Relaxed structures: amorphous Si70Ge18B12 oxide

A learned potential made each cell by melting and quenching, and DFT then relaxed it at 0 K.

A cell of the glass, with its volume free (B4Ge6O66Si24), relaxed in r2SCAN+rVV10:
100
Lattice="11.254 0 0 0 11.254 0 0 0 11.254" pbc="T T T"
Si 0.919 3.66 0.308
Si 2.149 7.456 0.438
O 2.545 3.666 0.501
O 0.249 2.224 0.645
Si 3.758 4.763 0.593
Ge 10.743 6.333 0.845
O 3.005 6.163 0.894
O 10.449 9.522 0.978
O 0.212 4.786 1.234
O 4.898 4.436 1.717
O 1.664 8.184 1.786
O 1.321 0.346 2.047
Si 0.103 1.428 2.028
O 9.991 0.554 2.185
O 8.267 9.758 2.281
Si 9.82 10.176 2.319
O 10.335 6.8 2.53
O 5.861 8.713 2.734
O 6.308 0.029 3.068
O 0.316 2.526 3.186
Si 5.471 4.163 3.206
O 3.791 7.765 3.236
Si 6.966 9.802 3.211
O 5.921 2.61 3.336
Si 2.222 8.14 3.281
B 4.757 8.666 3.534
Si 1.872 11.221 3.496
O 3.294 0.673 3.736
O 10.476 9.657 3.725
O 6.812 4.964 3.772
O 2.108 9.658 3.773
Si 6.381 1.278 4.097
Ge 11.09 6.397 4.098
O 4.262 4.609 4.203
O 1.412 7.127 4.212
O 0.19 4.748 4.46
O 0.72 0.341 4.593
O 4.642 9.518 4.625
O 7.872 1.258 4.738
Si 0.473 3.173 4.652
O 7.366 9.413 4.726
Si 10.996 10.395 5.104
Ge 4.095 11.122 5.074
O 1.938 2.858 5.314
O 5.396 0.964 5.37
Si 7.248 5.019 5.36
O 10.227 6.981 5.507
O 10.604 2.609 5.67
Si 4.462 5.177 5.712
O 8.493 4.1 5.794
O 7.693 6.5 5.803
O 4.454 6.79 5.771
O 9.755 11.032 5.886
Si 8.386 0.595 6.149
O 0.661 9.444 6.055
O 5.919 4.616 6.201
Si 7.18 9.336 6.337
O 2.895 10.995 6.319
Si 9.007 7.104 6.561
Si 9.429 3.114 6.656
O 3.318 4.622 6.671
Si 2.591 3.192 6.773
O 7.31 10.867 6.844
O 8.531 8.615 6.867
O 5.818 8.699 6.923
Si 1.998 9.782 6.944
Si 4.474 7.788 7.056
O 3.027 8.542 7.115
O 8.599 1.825 7.153
O 3.695 2.155 7.397
O 1.4 3.374 7.796
O 10.079 3.713 8.009
O 9.343 6.498 8.051
O 1.372 10.382 8.303
O 4.596 6.87 8.381
O 4.694 10.794 8.453
Si 0.139 3.082 8.72
Ge 3.926 1.134 8.792
O 0.006 1.462 8.906
Si 1.038 0.286 9.38
O 7.054 5.8 9.518
Ge 8.513 6.776 9.589
O 2.436 1.051 9.71
O 7.879 8.407 9.702
Ge 5.406 6.292 9.807
O 7.204 10.662 9.82
Si 5.616 10.938 9.846
B 8.196 9.715 9.907
O 5.224 1.293 10.03
O 0.434 3.928 10.053
O 9.48 10.134 10.127
O 4.522 4.905 10.412
O 0.435 10.759 10.66
O 3.088 8.443 10.822
O 5.35 7.634 10.932
B 4.453 8.673 10.895
O 4.913 9.959 10.939
O 0.706 7.079 11.029
B 10.532 10.127 10.989
O 9.321 6.308 11.078

A cell of the glass, with its volume free (B4Ge6O64Si23), relaxed in r2SCAN+rVV10:
97
Lattice="11.1081 0 0 0 11.1081 0 0 0 11.1081" pbc="T T T"
O 5.481 6.764 0.022
O 10.663 8.31 0.023
O 5.502 9.551 0.221
Si 10.758 2.923 0.281
Si 1.874 4.98 0.441
Si 9.12 8.103 0.463
O 9.363 3.693 0.571
O 8.826 6.527 0.697
Ge 0.741 9.412 0.657
O 2.237 8.561 0.839
O 4.095 0.852 0.939
B 5.141 1.767 1.221
O 1.394 6.342 1.166
Si 5.25 10.783 1.248
O 6.307 0.976 1.266
O 0.261 2.108 1.531
O 2.625 4.071 1.546
O 5.021 3.073 1.57
Ge 8.949 5.043 1.595
B 2.146 7.41 1.595
O 8.698 8.905 1.794
O 7.436 4.513 2.289
O 0.231 9.683 2.286
Si 3.927 3.9 2.471
O 2.777 7.404 2.782
O 5.026 10.219 2.75
O 10.129 5.191 2.922
O 4.402 5.363 3.014
Si 0.369 1.702 3.077
B 8.426 8.812 3.128
O 10.281 0.66 3.47
O 1.744 0.937 3.476
O 7.291 8.182 3.524
Si 10.64 10.187 3.641
O 3.638 3.069 3.833
Si 3.713 6.609 3.812
O 0.289 3.049 3.941
Si 7.408 4.123 3.872
B 4.469 10.824 3.869
O 9.301 9.36 4.028
Si 10.255 4.142 4.19
O 6.203 3.18 4.308
O 8.807 3.403 4.3
O 4.848 7.638 4.28
O 4.921 0.905 4.372
O 3.353 10.224 4.41
O 7.39 5.562 4.61
Si 6.232 8.274 4.742
Si 1.971 11.007 4.714
Si 4.825 2.466 4.766
O 0.676 10.02 4.794
O 2.786 6.152 5.075
O 6.208 9.831 5.234
O 10.676 4.811 5.585
Si 7.703 6.26 6.023
O 2.065 0.7 6.111
O 6.68 7.492 6.096
O 9.213 6.848 6.178
O 4.565 2.826 6.321
Si 2.353 6.537 6.593
Si 10.455 5.941 6.716
O 0.739 6.771 6.796
Ge 6.48 10.242 6.915
O 6.775 0.884 7.015
O 3.301 7.769 7.021
O 7.448 5.118 7.135
O 2.697 5.36 7.623
O 7.927 9.548 7.629
Si 2.271 0.342 7.673
O 5.013 9.715 7.676
Ge 4.424 2.392 8.008
O 2.324 9.869 7.979
O 3.731 0.832 8.141
O 9.876 5.257 8.113
Si 3.651 8.941 8.066
O 8.468 3.018 8.42
Si 8.369 4.646 8.39
O 1.078 1.01 8.509
Ge 7.301 1.708 8.513
O 5.02 5.357 8.904
O 5.852 2.529 9.001
O 3.319 3.329 8.954
Si 3.456 4.932 8.967
O 10.18 10.526 9.041
O 6.261 7.731 9.149
Ge 8.516 10.057 9.193
O 3.83 8.447 9.61
O 7.678 0.436 9.655
Si 0.101 0.494 9.677
O 7.552 5.31 9.662
Si 6.167 6.172 9.704
O 10.482 1.817 10.25
O 2.81 5.477 10.331
Si 5.247 8.245 10.387
O 8.272 8.806 10.376
O 0.955 10.857 10.848
O 0.682 4.089 10.944

A cell of the glass, with its volume free (B4Ge6O66Si24), relaxed in r2SCAN+rVV10:
100
Lattice="11.3827 0 0 0 11.3827 0 0 0 11.3827" pbc="T T T"
Si 9.3 1.812 0.057
O 1.196 4.271 0.121
O 8.396 3.117 0.297
Si 8.989 10.912 0.317
O 3.728 1.837 0.364
Ge 3.849 0.119 0.472
Si 8.667 4.71 0.521
Si 4.059 3.368 0.694
O 2.6 6.373 0.892
O 5.21 6.495 0.949
O 7.65 10.224 0.859
O 5.584 3.803 1.027
Si 3.856 7.397 1.052
O 10.119 4.854 1.238
O 9.496 0.741 1.314
O 7.595 5.391 1.509
Si 6.001 5.249 1.659
O 3.187 3.733 1.988
B 7.171 10.07 2.114
O 3.927 11.01 2.152
O 3.896 8.137 2.486
O 7.047 8.782 2.591
Si 10.666 4.727 2.771
O 0.742 4.058 2.894
O 6.843 11.139 2.919
O 5.747 5.197 3.243
Si 2.306 3.989 3.288
Ge 3.788 9.675 3.297
O 10.776 6.201 3.405
O 9.583 3.837 3.6
O 9.379 8.388 3.69
O 2.855 5.356 3.977
Si 7.782 8.416 4.006
O 2.568 2.779 4.34
Si 10.463 7.421 4.398
O 2.435 9.498 4.359
O 7.153 7.045 4.545
O 5.006 9.998 4.48
Si 6.426 10.781 4.476
Si 6.411 5.615 4.655
O 0.458 8.064 4.872
O 7.509 9.684 4.988
Si 8.98 3.744 5.1
O 7.541 4.532 5.135
O 6.316 0.708 5.393
Si 3.465 5.675 5.457
Si 1.9 8.44 5.48
O 8.918 2.193 5.595
O 5.093 5.751 5.593
O 9.667 6.961 5.728
O 2.836 7.137 5.797
Si 2.852 2.794 5.937
O 10.038 4.438 6.141
O 4.096 1.817 6.286
O 3.037 4.37 6.369
Si 5.611 1.432 6.659
O 1.597 2.104 6.654
Si 10.046 5.888 6.855
O 1.724 9.208 6.89
O 6.312 2.842 6.998
O 8.907 11.183 7.051
Ge 9.212 1.503 7.19
O 0.103 6.355 7.468
O 7.941 9.121 7.668
B 8.984 10.021 7.768
O 10.749 1.791 7.908
O 5.889 0.543 7.996
Si 0.947 1.546 8.012
B 7.152 3.18 8.012
O 8.945 5.933 8.008
Si 2.129 10.034 8.203
O 3.671 10.519 8.167
O 8.263 2.45 8.321
O 1.234 11.371 8.283
O 10.052 9.709 8.597
O 6.898 4.315 8.712
O 6.756 6.863 8.872
Si 7.214 8.407 8.944
Ge 5.142 10.77 9.049
Si 7.769 5.615 9.062
O 1.493 2.476 9.241
Ge 0.262 6.228 9.202
O 5.87 9.219 9.223
O 10.884 4.646 9.435
O 2.008 9.045 9.512
O 1.927 6.079 9.704
O 10.895 7.562 10.047
Si 9.914 8.844 9.987
O 8.347 8.432 10.11
Ge 0.391 3.377 10.249
O 8.66 0.612 10.477
O 8.472 5.486 10.507
B 2.682 9.352 10.67
O 5.172 11.268 10.729
O 3.656 4.36 10.84
O 10.779 2.203 10.982
Si 2.363 5.308 11.071
O 2.497 10.639 11.144
O 3.598 8.508 11.264
O 10.129 9.834 11.266

A cell of the glass, with its volume free (B4Ge6O64Si23), relaxed in r2SCAN+rVV10:
97
Lattice="11.352 0 0 0 11.352 0 0 0 11.352" pbc="T T T"
O 10.217 3.113 0.069
Si 6.426 7.045 0.066
O 3.406 5.137 0.153
O 0.688 6.87 0.153
O 6.953 5.506 0.271
O 0.897 4.223 0.445
O 5.99 2.973 0.555
B 10.892 4.16 0.569
Si 3.014 1.513 0.963
Si 2.342 4.447 1.142
O 1.884 0.369 1.191
O 10.18 5.129 1.239
O 9.767 7.95 1.236
Si 8.34 0.684 1.415
O 5.877 7.694 1.447
Ge 10.938 6.686 1.495
O 8.764 10.491 1.5
O 4.434 1.051 1.562
O 2.712 2.957 1.675
Si 5.697 2.038 1.839
O 11.246 9.902 2.011
O 6.903 0.983 2.077
Si 9.713 9.332 2.083
O 9.4 1.616 2.277
O 8.004 3.606 2.258
O 2.231 5.408 2.424
Si 1.126 10.915 2.376
B 9.018 2.813 2.796
O 5.213 5.658 2.935
Si 5.312 7.28 2.908
O 5.332 2.965 3.125
O 0.315 6.638 3.09
O 2.289 10.042 3.087
O 0.437 0.759 3.251
B 1.273 5.668 3.364
O 3.865 7.907 3.359
O 8.978 8.876 3.463
O 8.659 6.277 3.552
Ge 8.183 4.625 3.74
Si 5.286 4.368 3.93
O 6.484 7.812 3.902
O 9.489 3.4 3.977
Si 8.091 7.702 4.13
Si 3.024 9.069 4.143
Ge 10.591 0.425 4.483
O 1.236 4.988 4.534
O 8.857 0.435 4.564
O 6.734 4.506 4.714
O 11.002 10.098 4.827
O 4.047 4.452 4.947
O 4.105 9.862 5.021
O 6.502 10.851 4.985
O 1.858 8.646 5.23
O 2.241 2.355 5.485
Ge 2.434 4.095 5.465
Si 7.836 0.04 5.742
O 11.044 1.515 5.743
O 8.28 7.767 5.723
Si 0.832 9.748 5.879
Si 5.349 10.191 5.935
O 1.668 11.148 6.124
Si 1.226 1.364 6.265
O 7.368 1.36 6.613
O 6.024 8.917 6.691
O 8.314 10.195 6.755
Si 7.635 8.691 6.879
Ge 5.674 1.594 7.032
O 2.005 4.754 6.992
O 4.946 11.349 7.03
O 0.048 9.28 7.21
O 4.87 2.974 7.337
O 1.061 1.75 7.808
O 7.912 7.885 8.236
Si 2.072 4.948 8.568
Si 11.141 9.526 8.795
Si 0.141 1.269 9.046
O 9.955 1.809 8.99
O 3.294 5.936 8.959
O 0.713 5.662 9.102
O 0.217 11.02 9.168
O 2.374 3.562 9.32
O 9.627 9.357 9.396
O 0.69 8.362 9.461
Si 8.747 7.996 9.618
O 9.879 6.839 9.844
O 5.339 4.456 9.875
O 7.776 3.523 9.982
Si 0.168 6.914 9.962
B 2.179 2.46 10.069
Si 4.264 5.622 10.197
O 0.94 1.907 10.277
Ge 9.056 2.42 10.358
O 5.11 6.979 10.47
O 3.219 1.878 10.742
O 7.619 7.953 10.786
Si 6.543 4.093 10.888
O 8.369 1.06 11.196

A cell of the glass, with its volume free (B4Ge6O64Si23), relaxed in r2SCAN+rVV10:
97
Lattice="11.0778 0 0 0 11.0778 0 0 0 11.0778" pbc="T T T"
Si 7.297 1.102 0.04
O 0.712 4.163 0.004
O 0.591 9.242 0.051
Ge 2.167 1.373 0.251
Si 0.018 5.485 0.511
O 0.517 0.828 0.623
O 5.424 9.548 0.77
O 1.07 6.582 1.048
Ge 3.674 9.811 1.071
Si 0.366 10.397 1.184
O 3.137 8.176 1.264
O 6.823 0.631 1.513
O 3.064 1.974 1.608
O 7.585 6.653 1.607
O 10.102 5.231 1.813
Si 6.013 10.402 2.028
Si 2.126 7.206 2.088
O 10.118 10.148 2.114
O 1.699 10.277 2.174
B 6.791 5.806 2.36
Si 8.945 6.14 2.375
O 5.508 5.732 2.534
O 4.426 10.667 2.593
O 2.978 6.067 2.831
Si 2.799 2.651 3.035
O 1.329 3.373 3.001
O 7.814 4.991 3.065
O 6.764 9.543 3.145
O 3.985 3.722 3.267
O 1.366 8.009 3.284
Si 4.218 5.285 3.459
B 10.016 10.06 3.502
O 9.426 7.102 3.568
Si 1.512 9.579 3.678
O 9.656 3.308 3.92
O 5.6 1.185 4.046
O 2.859 1.541 4.203
B 7.607 9.416 4.224
O 8.854 9.958 4.185
Ge 4.022 0.227 4.323
Ge 0.248 3.809 4.274
O 0.085 10.072 4.255
Si 8.343 4.096 4.438
O 0.252 5.547 4.537
O 2.781 9.975 4.511
O 7.086 3.258 4.856
O 4.543 5.562 4.999
Si 10.022 6.401 4.954
Si 6.29 1.881 5.318
O 7.18 8.687 5.292
O 8.84 5.321 5.377
O 0.884 3.164 5.731
O 4.72 10.773 5.85
O 4.075 8.134 5.934
O 7.465 0.988 6.004
O 10.282 7.507 6.067
O 5.193 2.361 6.372
Ge 4.578 6.547 6.435
O 1.25 0.631 6.507
O 9.869 1.938 6.503
Si 0.402 2.014 6.764
Si 4.386 9.496 6.781
O 6.289 6.735 6.866
Si 6.933 8.256 6.851
Si 8.5 1.416 7.172
O 3.249 3.749 7.319
O 5.819 9.217 7.541
Si 9.78 7.582 7.626
O 8.342 8.344 7.65
Si 4.336 2.635 7.705
O 3.449 6.075 7.683
O 3.117 9.767 7.744
Ge 2.214 0.182 7.919
B 2.79 4.879 7.943
O 9.484 6.062 8.033
O 8.912 0.156 8.082
O 7.766 2.487 8.137
O 3.602 1.267 8.199
O 0.826 2.351 8.258
O 10.962 8.267 8.509
O 5.382 3.371 8.743
O 1.723 4.835 8.776
O 0.937 10.699 9.03
O 10.32 3.836 9.164
Si 6.921 3.303 9.258
Si 9.366 5.104 9.323
Si 0.91 3.541 9.48
O 7.79 4.662 9.521
Si 0.045 9.471 9.593
Si 8.626 10.971 9.639
O 9.56 9.736 9.994
O 7.017 10.983 9.992
O 2.184 2.562 10.123
O 9.965 6.043 10.545
O 6.752 2.557 10.713
O 8.914 1.077 10.779
O 3.099 10.953 10.964
